Relaxed point defects in GaAl3O6 (Pc)

Each is one defect in a periodic cell, named by the atoms that it adds and removes. Nearby atoms may have rearranged, and its site needn't be the most stable one. Unless it was free, the lattice is the bulk crystal's, which may come from another functional.

One interstitial F atom (Al24FGa8O48, charge -1), loosely relaxed in r2SCAN:
81
Lattice="0 -9.6829 0 7.0741 -4.8415 4.9472 -0.0775 0 9.9553" pbc="T T T"
O 2.47 -6.746 1.921
O 2.529 -1.899 1.926
O 1.084 -4.238 2.116
O 0.956 -9.127 2.246
Al 2.737 -8.478 2.622
Al 2.788 -3.63 2.641
Ga 0.79 -6.07 2.669
Ga 0.827 -1.253 2.687
O 3.479 -9.938 3.679
O 3.486 -5.071 3.717
O 2.431 -7.771 4.404
O 2.455 -2.908 4.402
O 1.091 -5.457 4.548
O 1.046 -10.272 4.643
Al 4.285 -8.46 4.831
Al 6.25 -6.034 4.833
Al 4.289 -3.657 4.846
Al 6.316 -10.937 4.909
Al 2.75 -10.885 5.114
Al 2.761 -6.053 5.107
Ga 0.732 -3.639 5.126
Ga 0.757 -8.449 5.163
O 4.586 -11.59 5.479
O 5.903 -9.175 5.541
O 4.569 -6.724 5.5
O 5.851 -4.378 5.558
O 3.452 -9.445 6.171
O 6.982 -7.008 6.236
O 3.419 -4.583 6.2
O 7.028 -11.934 6.255
O 2.428 -6.764 6.83
O 2.41 -1.938 6.883
O 1.031 -9.103 7.056
O 0.985 -4.287 7.076
Al 6.229 -13.346 7.318
Al 4.261 -10.894 7.281
Al 6.231 -8.464 7.322
Al 4.249 -6.027 7.302
Al 2.746 -8.458 7.56
Al 2.709 -3.636 7.61
Ga 0.722 -1.247 7.629
Ga 0.783 -6.123 7.721
O 5.891 -10.234 7.861
O 4.571 -7.782 7.922
O 4.538 -12.621 7.963
O 5.817 -5.331 8.05
O 3.439 -9.925 8.641
O 6.995 -7.429 8.683
O 3.414 -5.059 8.679
O 6.903 -12.342 8.758
O 2.415 -7.584 9.18
O 2.404 -2.895 9.39
O 0.952 -10.286 9.509
O 1.041 -5.409 9.636
Al 4.23 -8.485 9.747
Al 6.21 -10.92 9.751
Al 6.204 -6.064 9.799
Al 4.237 -3.617 9.793
O 5.978 -9.173 10.047
Al 2.681 -10.856 10.084
Al 2.741 -6.022 10.091
Ga 0.953 -8.474 10.183
Ga 0.726 -3.601 10.164
O 4.514 -11.538 10.459
O 4.518 -6.756 10.455
O 5.852 -4.354 10.514
O 2.798 -9.164 10.857
O 6.896 -11.85 11.25
O 6.871 -7.085 11.232
O 3.43 -4.581 11.181
F 4.708 -9.391 11.689
Al 6.24 -13.329 12.328
Al 4.218 -6.03 12.304
Al 4.358 -10.964 12.399
Al 6.171 -8.506 12.4
O 4.553 -12.662 12.968
O 5.842 -5.337 12.98
O 4.485 -7.68 13.07
O 5.987 -10.259 13.192
O 6.907 -7.508 13.727
O 6.956 -12.422 13.768

One interstitial F atom (Al24FGa8O48, charge +1), loosely relaxed in r2SCAN:
81
Lattice="0 -9.6829 0 7.0741 -4.8415 4.9472 -0.0775 0 9.9553" pbc="T T T"
O 2.437 -6.826 1.821
O 2.459 -1.938 1.843
O 1.056 -4.31 2.042
O 1.116 -9.117 2.132
Al 2.737 -3.654 2.496
Al 2.79 -8.513 2.6
Ga 0.801 -6.096 2.639
Ga 0.805 -1.255 2.679
O 3.391 -5.124 3.572
O 3.489 -9.945 3.657
O 2.418 -2.901 4.31
O 2.469 -7.767 4.364
O 5.607 -4.541 4.547
O 1.062 -10.275 4.575
O 1.049 -5.42 4.557
Al 4.088 -3.601 4.658
Al 6.241 -10.942 4.773
Al 4.281 -8.512 4.779
Al 6.303 -6.218 4.924
Al 2.763 -10.884 5.063
Ga 0.793 -8.461 5.139
Al 2.765 -6.062 5.065
Ga 0.76 -3.619 5.129
O 4.571 -11.636 5.394
O 5.898 -9.228 5.466
O 4.595 -6.785 5.455
O 6.206 -4.589 5.86
O 3.449 -9.466 6.148
O 3.5 -4.6 6.104
O 6.945 -11.909 6.216
O 7.011 -7.124 6.258
O 2.438 -6.785 6.838
O 2.476 -1.973 6.819
O 1.043 -4.258 7.037
O 0.988 -9.141 7.053
Al 4.271 -10.903 7.257
Al 6.24 -8.51 7.298
Al 4.291 -6.073 7.268
Al 6.261 -13.28 7.423
Al 2.767 -3.674 7.538
Al 2.738 -8.493 7.557
Ga 0.762 -6.072 7.609
Ga 0.882 -1.295 7.613
O 4.573 -12.639 7.926
O 4.56 -7.816 7.913
O 5.869 -10.193 7.976
O 5.894 -5.353 8.04
O 3.413 -9.954 8.623
O 3.435 -5.099 8.596
O 6.983 -12.308 8.733
O 6.938 -7.519 8.714
O 2.423 -7.772 9.313
O 2.391 -2.921 9.306
O 0.986 -10.287 9.505
O 1.008 -5.448 9.503
Al 4.247 -8.5 9.734
Al 4.246 -3.642 9.735
Al 6.217 -10.89 9.77
Al 6.212 -6.059 9.79
Al 2.718 -10.905 10.046
Al 2.713 -6.061 9.982
Ga 0.811 -8.444 10.146
Ga 0.736 -3.658 10.084
O 4.533 -11.581 10.385
O 4.522 -6.755 10.382
O 5.863 -4.31 10.406
O 5.854 -9.197 10.466
O 3.415 -9.447 11.115
O 3.377 -4.622 11.062
O 6.934 -11.857 11.186
O 6.946 -7.027 11.202
Al 6.183 -13.235 12.206
Al 4.221 -10.881 12.209
Al 6.173 -8.465 12.241
Al 4.059 -6.109 12.151
F 5.683 -5.371 12.501
O 4.483 -12.634 12.811
O 5.838 -10.174 12.936
O 4.502 -7.775 12.885
O 6.922 -12.355 13.676
O 6.865 -7.453 13.666

One interstitial F atom (Al24FGa8O48, charge +3), loosely relaxed in r2SCAN:
81
Lattice="0 -9.6829 0 7.0741 -4.8415 4.9472 -0.0775 0 9.9553" pbc="T T T"
O 2.488 -6.791 1.901
O 2.488 -1.936 1.88
O 1.114 -9.079 2.055
O 1.036 -4.3 2.166
Ga 0.793 -6.146 2.548
Al 2.827 -8.478 2.595
Al 2.776 -3.655 2.616
Ga 0.868 -1.161 2.605
O 3.499 -9.922 3.644
O 3.49 -5.091 3.717
O 2.451 -2.849 4.307
O 2.504 -7.789 4.396
O 1.038 -10.332 4.534
F 1.23 -5.599 4.642
Al 6.252 -10.918 4.779
Al 4.289 -8.497 4.787
Al 4.339 -3.661 4.771
Al 6.273 -6.073 4.868
Al 2.824 -10.836 5.031
Ga 0.821 -8.462 5.132
Al 2.887 -6.112 5.131
O 4.565 -11.601 5.432
O 5.888 -9.221 5.476
O 4.61 -6.753 5.508
O 5.882 -4.393 5.545
Ga 1.368 -3.328 5.693
O 3.353 -4.524 6.142
O 6.939 -11.915 6.185
O 3.454 -9.485 6.155
O 6.983 -7.072 6.32
O 2.376 -2.023 6.841
O 2.458 -6.781 6.88
O 1.027 -9.112 7.023
Al 6.159 -8.557 7.2
O 1.03 -4.289 7.212
Al 6.234 -13.347 7.286
Al 4.257 -10.93 7.255
Al 4.293 -6.119 7.347
Al 2.72 -8.517 7.546
Ga 0.763 -6.134 7.628
Al 2.82 -3.696 7.724
Ga 0.716 -1.188 7.703
O 4.514 -7.864 7.921
O 4.574 -12.657 7.967
O 5.857 -10.254 7.963
O 5.926 -5.399 8.028
O 3.393 -9.983 8.628
O 7.001 -12.355 8.678
O 3.482 -5.128 8.689
O 6.677 -7.58 8.795
O 2.399 -7.762 9.348
O 2.438 -2.947 9.393
O 6.984 -8.725 9.5
O 1.008 -10.269 9.583
O 1.015 -5.444 9.583
Al 6.093 -11.092 9.692
Al 4.109 -8.451 9.714
Al 4.238 -3.684 9.84
Al 6.187 -6.019 9.866
Al 2.724 -10.91 10.072
Ga 0.735 -8.449 10.109
Al 2.715 -6.062 10.099
Ga 0.776 -3.634 10.16
O 5.825 -9.218 10.343
O 4.523 -11.612 10.432
O 4.54 -6.767 10.438
O 5.858 -4.344 10.499
O 6.939 -11.859 11.146
O 3.507 -9.442 11.132
O 3.405 -4.624 11.181
O 6.928 -7.051 11.256
Al 6.19 -13.311 12.263
Al 4.237 -10.908 12.258
Al 4.232 -6.04 12.289
Al 6.217 -8.433 12.419
O 4.525 -12.639 12.909
O 5.848 -10.168 12.917
O 4.546 -7.771 12.945
O 5.857 -5.329 12.989
O 6.907 -12.349 13.667
O 6.928 -7.479 13.779

One interstitial F atom (Al24FGa8O48, atomic moments summing to 0.9 μB), loosely relaxed in r2SCAN:
81
Lattice="0 -9.6829 0 7.0741 -4.8415 4.9472 -0.0775 0 9.9553" pbc="T T T"
O 2.426 -6.832 1.822
O 2.441 -1.934 1.851
O 1.054 -4.288 2.06
O 1.13 -9.11 2.168
Al 2.753 -3.64 2.526
Al 2.786 -8.521 2.614
Ga 0.806 -6.077 2.653
Ga 0.786 -1.241 2.686
O 3.37 -5.15 3.562
O 3.495 -9.949 3.667
O 5.708 -4.618 4.033
O 2.468 -2.932 4.328
O 2.458 -7.774 4.38
O 1.074 -10.285 4.595
O 1.044 -5.426 4.581
Al 4.252 -3.675 4.66
Al 6.26 -10.906 4.799
Al 4.275 -8.498 4.788
Al 6.287 -6.074 4.961
Al 2.786 -10.917 5.06
Al 2.764 -6.068 5.07
Ga 0.8 -3.618 5.127
Ga 0.752 -8.47 5.16
O 4.598 -11.639 5.391
O 5.89 -9.207 5.479
O 4.583 -6.764 5.45
O 6.141 -4.505 5.907
O 3.51 -4.613 6.091
O 6.958 -11.863 6.242
O 3.443 -9.47 6.157
O 6.984 -7.091 6.257
O 2.426 -6.794 6.844
O 2.493 -1.976 6.827
O 0.956 -9.166 7.1
O 1.06 -4.267 7.055
Al 4.28 -10.905 7.264
Al 6.239 -8.497 7.302
Al 4.304 -6.067 7.264
Al 6.271 -13.291 7.428
Al 2.785 -3.678 7.532
Al 2.722 -8.496 7.573
Ga 0.752 -6.07 7.617
Ga 0.889 -1.325 7.638
O 4.575 -12.64 7.936
O 4.553 -7.816 7.907
O 5.865 -10.18 7.989
O 5.894 -5.38 8.068
O 3.417 -9.951 8.628
O 3.429 -5.101 8.589
O 6.984 -12.295 8.735
O 6.948 -7.53 8.717
O 2.395 -7.777 9.32
O 2.388 -2.908 9.303
O 1.005 -5.399 9.523
O 1.023 -10.281 9.551
Al 4.237 -8.511 9.733
Al 4.25 -3.641 9.744
Al 6.215 -10.9 9.791
Al 6.201 -6.072 9.813
Al 2.692 -6.061 9.973
Al 2.72 -10.898 10.062
Ga 0.724 -3.604 10.093
Ga 0.734 -8.459 10.179
O 4.524 -11.573 10.382
O 4.5 -6.783 10.355
O 5.872 -4.286 10.353
O 5.847 -9.208 10.474
O 3.418 -9.449 11.127
O 3.364 -4.621 11.058
O 6.914 -11.882 11.22
O 6.999 -7.079 11.175
Al 4.017 -6.136 12.142
Al 4.231 -10.865 12.212
Al 6.172 -8.451 12.241
F 5.649 -5.547 12.193
Al 6.171 -13.294 12.34
O 4.468 -12.597 12.789
O 5.842 -10.147 12.945
O 4.481 -7.791 12.889
O 6.934 -12.284 13.708
O 6.848 -7.404 13.67

One interstitial F atom (Al24FGa8O48, charge +2, atomic moments summing to 0.9 μB), loosely relaxed in r2SCAN:
81
Lattice="0 -9.6829 0 7.0741 -4.8415 4.9472 -0.0775 0 9.9553" pbc="T T T"
O 2.431 -6.829 1.818
O 2.467 -1.94 1.839
O 1.061 -4.325 2.025
O 1.096 -9.127 2.111
Al 2.737 -3.656 2.487
Al 2.794 -8.516 2.599
Ga 0.791 -6.102 2.634
Ga 0.82 -1.274 2.684
O 3.492 -9.942 3.646
O 3.428 -5.111 3.584
O 2.399 -2.882 4.295
O 2.479 -7.76 4.354
O 1.054 -5.415 4.55
O 1.059 -10.265 4.567
O 5.659 -4.398 4.66
Al 4.045 -3.554 4.659
Al 6.22 -10.95 4.774
Al 4.29 -8.506 4.767
Al 6.338 -6.247 4.905
Al 2.756 -10.864 5.061
Ga 0.825 -8.456 5.144
Al 2.769 -6.053 5.055
Ga 0.756 -3.614 5.122
O 4.556 -11.617 5.398
O 4.615 -6.764 5.42
O 5.908 -9.231 5.458
O 6.05 -4.679 5.951
O 3.452 -9.453 6.139
O 3.481 -4.585 6.089
O 6.932 -11.97 6.201
O 7.019 -7.131 6.26
O 2.445 -6.781 6.823
O 2.476 -1.965 6.816
O 1.041 -4.24 7.027
O 0.994 -9.136 7.05
Al 4.266 -10.902 7.256
Al 6.24 -8.511 7.292
Al 4.283 -6.073 7.264
Al 6.263 -13.281 7.461
Al 2.747 -8.492 7.544
Al 2.769 -3.663 7.534
Ga 0.781 -6.034 7.575
Ga 0.883 -1.291 7.599
O 4.574 -12.636 7.932
O 4.562 -7.816 7.9
O 5.876 -10.203 7.966
O 5.889 -5.352 8.05
O 3.403 -9.955 8.62
O 3.425 -5.095 8.588
O 6.991 -12.308 8.749
O 6.932 -7.519 8.71
O 2.435 -7.755 9.289
O 2.383 -2.922 9.308
O 0.944 -10.266 9.53
O 0.991 -5.502 9.477
Al 4.257 -8.501 9.73
Al 4.239 -3.641 9.733
Al 6.218 -10.889 9.773
Al 6.214 -6.06 9.791
Al 2.715 -10.908 10.047
Al 2.727 -6.056 9.977
Ga 0.733 -3.686 10.077
Ga 0.906 -8.424 10.168
O 4.541 -11.584 10.391
O 4.522 -6.754 10.381
O 5.854 -4.319 10.423
O 5.856 -9.201 10.467
O 3.4 -9.439 11.102
O 3.38 -4.628 11.062
O 6.947 -11.858 11.205
O 6.934 -7.018 11.203
Al 6.175 -13.248 12.158
Al 4.22 -10.887 12.205
Al 6.174 -8.467 12.235
Al 4.075 -6.11 12.151
F 5.705 -5.362 12.598
O 4.489 -12.642 12.818
O 5.853 -10.198 12.938
O 4.511 -7.779 12.875
O 6.858 -12.451 13.717
O 6.889 -7.466 13.657
